Relaxed structures: P4/nmm LaOCl(001) on P63/mmc MoSe2(0001)

5 cells of LaOCl(001) on 9 of MoSe2(0001), with [110] along [1-100]; the film is strained by +2.8% and −1.1% in the plane and −0.7% along its normal. The learned potential PET-MAD placed the film on the substrate, for up to three pairs of terminations. DFT then relaxed up to 6 Å on each side of the interface, with the rest of the substrate held and the rest of the film rigid, and the same atoms of each slab alone.

The interface (30 Cl, 30 La, 36 Mo, 30 O and 72 Se atoms), relaxed in r2SCAN+rVV10:
198
Lattice="0 5.733 0 -14.8948 -2.8665 0 0 0 60.48" pbc="T T F"
Se -13.235 -1.911 7.754
Se -14.89 0.955 7.754
Se -11.58 0.955 7.754
Se -8.27 0.955 7.754
Se -4.96 0.955 7.754
Se -1.65 0.955 7.754
Se -9.925 3.822 7.754
Se -6.615 3.822 7.754
Se -3.305 3.822 7.754
Mo -14.892 -0.956 9.409
Mo -11.582 -0.956 9.409
Mo -8.272 -0.956 9.409
Mo -13.237 1.91 9.409
Mo -9.927 1.91 9.409
Mo -6.617 1.91 9.409
Mo -3.307 1.91 9.409
Mo -4.962 4.777 9.409
Mo -1.652 4.777 9.409
Se -13.237 -1.913 11.057
Se -14.892 0.954 11.057
Se -11.582 0.954 11.057
Se -8.273 0.954 11.057
Se -4.963 0.954 11.057
Se -1.653 0.954 11.057
Se -9.928 3.821 11.057
Se -6.617 3.821 11.057
Se -3.308 3.82 11.057
Se -11.585 -0.955 14.342
Se -8.275 -0.956 14.342
Se -4.965 -0.956 14.342
Se -13.24 1.911 14.342
Se -9.93 1.911 14.342
Se -6.62 1.911 14.342
Se -3.31 1.911 14.342
Se 0 1.911 14.342
Se -1.655 4.777 14.342
Mo -13.24 -1.911 16.002
Mo -9.93 -1.911 16.002
Mo -11.585 0.955 16.002
Mo -8.275 0.955 16.002
Mo -4.965 0.955 16.002
Mo -1.655 0.955 16.002
Mo -6.62 3.822 16.002
Mo -3.31 3.822 16.002
Mo 0 3.822 16.002
Se -11.585 -0.955 17.661
Se -8.275 -0.956 17.661
Se -4.965 -0.956 17.661
Se -13.24 1.911 17.661
Se -9.93 1.911 17.661
Se -6.62 1.911 17.661
Se -3.31 1.911 17.661
Se 0 1.911 17.661
Se -1.655 4.777 17.661
Se -13.24 -1.911 20.905
Se -9.93 -1.911 20.905
Se -11.585 0.955 20.905
Se -8.275 0.955 20.905
Se -4.965 0.955 20.905
Se -1.655 0.955 20.905
Se -6.62 3.822 20.905
Se -3.31 3.822 20.905
Se 0 3.822 20.905
Mo -11.585 -0.955 22.565
Mo -8.275 -0.956 22.565
Mo -4.965 -0.956 22.565
Mo -13.24 1.911 22.565
Mo -9.93 1.911 22.565
Mo -6.62 1.911 22.565
Mo -3.31 1.911 22.565
Mo 0 1.911 22.565
Mo -1.655 4.777 22.565
Se -13.24 -1.911 24.224
Se -9.93 -1.911 24.224
Se -11.585 0.955 24.224
Se -8.275 0.955 24.224
Se -4.965 0.955 24.224
Se -1.655 0.955 24.224
Se -6.62 3.822 24.224
Se -3.31 3.822 24.224
Se 0 3.822 24.224
Se -4.971 -0.955 27.449
Se -8.281 -0.948 27.446
Se -9.939 1.917 27.447
Se -6.623 1.914 27.445
Se -3.32 1.914 27.445
Se -0.004 1.917 27.447
Se -1.661 4.785 27.447
Se -11.595 -0.954 27.45
Se -13.243 1.912 27.45
Mo -13.249 -1.911 29.107
Mo -9.936 -1.905 29.102
Mo -11.589 0.955 29.108
Mo -8.28 0.967 29.098
Mo -4.971 0.955 29.106
Mo -1.663 0.967 29.099
Mo -6.628 3.823 29.102
Mo -3.315 3.823 29.103
Mo -0.007 3.828 29.102
Se -11.595 -0.964 30.76
Se -8.282 -0.936 30.751
Se -13.243 1.903 30.76
Se -9.934 1.922 30.758
Se -6.624 1.913 30.759
Se -3.32 1.912 30.761
Se -0.01 1.923 30.758
Se -4.971 4.767 30.756
Se -1.661 4.796 30.752
Cl -13.945 -2.372 33.917
Cl -10.967 0.499 33.918
Cl -5.009 0.52 33.919
Cl -7.99 3.325 33.918
Cl -2.028 3.327 33.918
La -13.946 0.485 35.264
La -7.987 0.488 35.267
La -2.031 0.488 35.266
La -10.967 3.352 35.264
La -5.009 3.351 35.269
O -12.456 -0.947 36.462
O -9.477 -0.948 36.46
O -6.498 -0.947 36.461
O -12.456 1.92 36.463
O -9.477 1.919 36.467
O -6.498 1.92 36.471
O -3.519 1.92 36.47
O -0.54 1.919 36.466
O -3.519 4.787 36.461
O -0.54 4.785 36.46
La -13.945 -2.381 37.654
La -10.967 0.486 37.655
La -5.009 0.486 37.657
La -7.989 3.353 37.657
La -2.029 3.353 37.656
Cl -13.946 0.486 38.986
Cl -7.988 0.486 38.986
Cl -2.03 0.486 38.986
Cl -10.967 3.353 38.986
Cl -5.009 3.353 38.986
Cl -13.946 -2.379 40.781
Cl -10.967 0.488 40.781
Cl -5.009 0.488 40.781
Cl -7.988 3.354 40.781
Cl -2.03 3.354 40.781
La -13.949 0.488 42.108
La -7.991 0.488 42.108
La -2.033 0.488 42.108
La -10.97 3.355 42.108
La -5.012 3.355 42.108
O -12.459 -0.945 43.307
O -9.482 -0.945 43.303
O -6.501 -0.945 43.307
O -12.461 1.922 43.303
O -9.48 1.921 43.307
O -6.503 1.922 43.303
O -3.522 1.921 43.307
O -0.545 1.922 43.303
O -3.524 4.788 43.303
O -0.543 4.788 43.307
La -13.947 -2.377 44.501
La -10.968 0.49 44.501
La -5.01 0.49 44.501
La -7.989 3.356 44.501
La -2.031 3.356 44.501
Cl -13.946 0.486 45.829
Cl -7.988 0.486 45.829
Cl -2.03 0.486 45.829
Cl -10.967 3.353 45.829
Cl -5.009 3.353 45.829
Cl -13.946 -2.379 47.624
Cl -10.967 0.488 47.624
Cl -5.009 0.488 47.624
Cl -7.988 3.354 47.624
Cl -2.03 3.354 47.624
La -13.948 0.491 48.97
La -7.99 0.49 48.97
La -2.032 0.491 48.97
La -10.969 3.357 48.97
La -5.011 3.357 48.97
O -12.455 -0.944 50.162
O -9.478 -0.944 50.161
O -6.497 -0.944 50.162
O -12.457 1.923 50.161
O -9.476 1.923 50.162
O -6.499 1.923 50.161
O -3.518 1.923 50.162
O -0.541 1.923 50.161
O -3.52 4.789 50.161
O -0.539 4.789 50.162
La -13.945 -2.375 51.358
La -10.966 0.491 51.358
La -5.009 0.491 51.358
La -7.987 3.358 51.358
La -2.03 3.358 51.358
Cl -13.946 0.488 52.765
Cl -7.988 0.489 52.765
Cl -2.03 0.488 52.765
Cl -10.967 3.355 52.765
Cl -5.009 3.355 52.765

The strained slab of P4/nmm LaOCl(001) alone (30 Cl, 30 La and 30 O atoms), relaxed in r2SCAN+rVV10:
90
Lattice="0 5.733 0 -14.8948 -2.8665 0 0 0 32" pbc="T T F"
Cl -13.947 -2.387 6.566
Cl -10.968 0.48 6.566
Cl -5.012 0.48 6.566
Cl -7.989 3.346 6.566
Cl -2.031 3.347 6.566
La -13.946 0.482 7.958
La -7.988 0.483 7.957
La -2.029 0.483 7.957
La -10.967 3.349 7.958
La -5.01 3.349 7.957
O -12.457 -0.952 9.155
O -9.478 -0.953 9.155
O -6.499 -0.953 9.154
O -12.457 1.914 9.155
O -9.478 1.914 9.154
O -6.499 1.914 9.154
O -3.52 1.915 9.154
O -0.541 1.914 9.154
O -3.52 4.781 9.154
O -0.541 4.781 9.154
La -13.947 -2.385 10.351
La -10.968 0.481 10.351
La -5.01 0.482 10.351
La -7.989 3.348 10.351
La -2.032 3.348 10.351
Cl -13.946 0.48 11.683
Cl -7.988 0.48 11.683
Cl -2.03 0.48 11.683
Cl -10.967 3.347 11.683
Cl -5.009 3.347 11.683
Cl -13.946 -2.385 13.477
Cl -10.967 0.482 13.477
Cl -5.009 0.482 13.477
Cl -7.988 3.349 13.477
Cl -2.03 3.349 13.477
La -13.949 0.482 14.805
La -7.991 0.482 14.805
La -2.033 0.482 14.805
La -10.97 3.349 14.805
La -5.012 3.349 14.805
O -12.46 -0.951 16.003
O -9.482 -0.951 16
O -6.502 -0.951 16.003
O -12.461 1.916 16
O -9.481 1.915 16.003
O -6.503 1.916 16
O -3.523 1.915 16.003
O -0.545 1.916 16
O -3.524 4.782 16
O -0.544 4.782 16.003
La -13.948 -2.383 17.198
La -10.969 0.484 17.198
La -5.011 0.484 17.198
La -7.99 3.35 17.198
La -2.032 3.35 17.198
Cl -13.946 0.48 18.526
Cl -7.988 0.48 18.526
Cl -2.03 0.48 18.526
Cl -10.967 3.347 18.526
Cl -5.009 3.347 18.526
Cl -13.946 -2.385 20.32
Cl -10.967 0.482 20.32
Cl -5.009 0.482 20.32
Cl -7.988 3.349 20.32
Cl -2.03 3.349 20.32
La -13.948 0.485 21.667
La -7.991 0.485 21.667
La -2.033 0.485 21.667
La -10.969 3.351 21.667
La -5.011 3.351 21.667
O -12.455 -0.95 22.858
O -9.479 -0.949 22.858
O -6.497 -0.95 22.858
O -12.458 1.917 22.858
O -9.476 1.917 22.858
O -6.5 1.917 22.858
O -3.518 1.917 22.858
O -0.542 1.917 22.858
O -3.521 4.784 22.858
O -0.539 4.783 22.858
La -13.946 -2.381 24.054
La -10.967 0.486 24.054
La -5.009 0.485 24.054
La -7.988 3.352 24.054
La -2.03 3.352 24.054
Cl -13.947 0.483 25.462
Cl -7.989 0.483 25.462
Cl -2.031 0.483 25.462
Cl -10.968 3.349 25.462
Cl -5.01 3.349 25.462
